Relaxed surfaces of Cs3PrO3 (C2/m)

Miller indices refer to the conventional cell with roughly a = 8.2 Å, b = 13.3 Å, c = 7.9 Å, beta = 100.0°. A slab's termination, or an adsorbate's site, needn't be the most stable one. Unless it was free, the lattice is the bulk crystal's, which may come from another functional.

A (110) slab (12 Cs, 12 O and 4 Pr atoms), relaxed in r2SCAN with the first 12 atoms held:
28
Lattice="7.6504 0 0 -0.6876 7.732 0 0 0 29.3567" pbc="T T F"
Pr 3.715 5.864 12.511
O 5.766 6.748 12.475
Cs 1.042 0.773 12.733
Cs 0.188 4.594 13.046
Cs 4.801 1.749 13.682
O 2.659 6.472 14.383
O 0.051 2.242 14.974
Cs 5.56 6.966 15.674
Cs 2.522 4.121 16.311
Cs 2.356 0.209 16.624
Pr 6.645 2.85 16.846
O 4.594 1.966 16.882
Cs 2.394 0.148 8.678
O 4.111 2.312 9.134
Cs 6.167 4.203 9.373
Cs 6.151 0.46 9.824
O 0.569 2.51 10.18
Pr 2.569 3.545 10.2
O 2.726 5.896 10.376
O 3.356 3.611 12.326
O 7.004 5.104 17.03
O -0.016 2.819 18.98
Pr 0.14 5.169 19.156
O 2.141 6.205 19.177
Cs 4.897 0.523 19.532
Cs 4.193 4.511 19.984
O 6.249 6.402 20.222
Cs 1.004 0.834 20.678

A (021) slab (18 Cs, 18 O and 6 Pr atoms), relaxed in r2SCAN with the first 20 atoms held:
42
Lattice="8.0669 0 0 2.7293 10.0408 0 0 0 31.7311" pbc="T T F"
Cs 1.372 3.369 12.675
O 9.25 6.746 13.144
Cs 3.381 9.308 13.295
Cs 7.415 9.15 13.481
O 6.884 1.672 13.632
Cs 6.695 5.048 14.102
Pr 2.127 6.225 15.101
O 4.436 6.264 15.134
Cs 4.033 2.414 15.501
O 5.579 9.872 15.8
O 9.25 4.378 15.931
Cs 8.067 1.795 16.23
O 2.326 7.986 16.597
Pr 4.636 8.025 16.63
Cs 8.135 9.201 17.63
O 5.217 2.537 18.099
Cs 7.415 5.099 18.25
Cs 3.381 4.941 18.436
O 5.579 7.504 18.587
Cs 2.661 0.84 19.056
Cs 7.372 3.058 8.586
Cs 10.486 9.307 9.285
O 1.219 1.446 9.551
O 5.522 0.808 9.925
Pr 3.16 0.556 10.306
Cs 7.764 6.736 10.679
O 5.371 8.546 11.049
O 6.384 4.346 11.131
Cs 4.069 6.077 11.369
Pr 5.837 2.232 11.747
O 3.628 1.805 12.155
O 8.473 2.404 19.576
Pr 6.264 1.977 19.984
Cs 2.694 8.172 20.362
O 8.446 9.904 20.6
O 9.459 5.703 20.682
Cs 7.065 7.514 21.053
Pr 8.94 3.653 21.425
O 6.578 3.401 21.806
O 2.814 2.763 22.18
Cs 4.344 4.943 22.446
Cs 4.729 1.151 23.145

A (001) slab (12 Cs, 12 O and 4 Pr atoms), relaxed in r2SCAN with the first 12 atoms held:
28
Lattice="7.6504 0 0 -3.3974 6.8547 0 0 0 31.6844" pbc="T T F"
O 3.353 5.404 13.145
Pr 0.318 0.512 13.197
O 2.369 0.35 14.067
O -0.739 2.278 14.067
Cs 2.162 3.485 14.741
Cs 4.607 0.353 15.842
Cs -1.729 4.285 15.842
Cs 0.716 1.153 16.944
O 3.616 2.361 17.618
O 0.509 4.289 17.618
Pr 2.56 4.126 18.488
O 3.778 6.089 18.539
Cs -1.38 5.107 8.745
Cs 1.598 2.282 9.247
O 4.272 3.548 10.141
O 0.982 4.943 10.134
O 0.285 0.302 10.865
Pr 3.12 5.272 10.853
Cs 4.477 1.33 11.951
Cs -0.904 4.559 12.283
Cs 3.782 0.079 19.401
Cs -1.6 3.308 19.733
O 2.593 4.336 20.819
Pr 4.011 6.221 20.832
O 6.256 1.09 21.543
O -1.502 6.551 21.55
Cs 1.28 2.356 22.437
Cs 0.86 6.386 22.94

A (11-1) slab (12 Cs, 12 O and 4 Pr atoms), relaxed in r2SCAN with the first 12 atoms held:
28
Lattice="7.6504 0 0 3.5654 9.5697 0 0 0 25.0489" pbc="T T F"
O 8.847 4.66 10.293
O 7.599 0.613 10.817
O 4.465 6.478 11.179
Cs 8.694 7.911 11.206
Cs 2.85 1.877 11.378
Cs 6.609 3.239 11.356
Cs 1.897 4.994 13.693
Cs 5.656 6.355 13.671
Cs 7.462 0.322 13.843
O 4.041 1.754 13.87
O 8.557 7.619 14.232
O 7.309 3.572 14.756
Cs 1.804 2.041 8.014
Cs 7.579 6.433 8.117
Cs 5.445 0.804 8.375
O 2.915 7.262 8.605
O 4.089 3.217 8.939
O 6.564 9.001 9.152
Pr 3.248 5.205 9.655
Pr 4.489 8.393 9.885
Pr 7.582 9.409 15.164
Pr 5.258 3.028 15.393
O 5.507 8.801 15.897
O 4.417 5.015 16.11
O 5.591 0.97 16.444
Cs 3.061 7.428 16.674
Cs 0.927 1.799 16.932
Cs 6.702 6.192 17.035
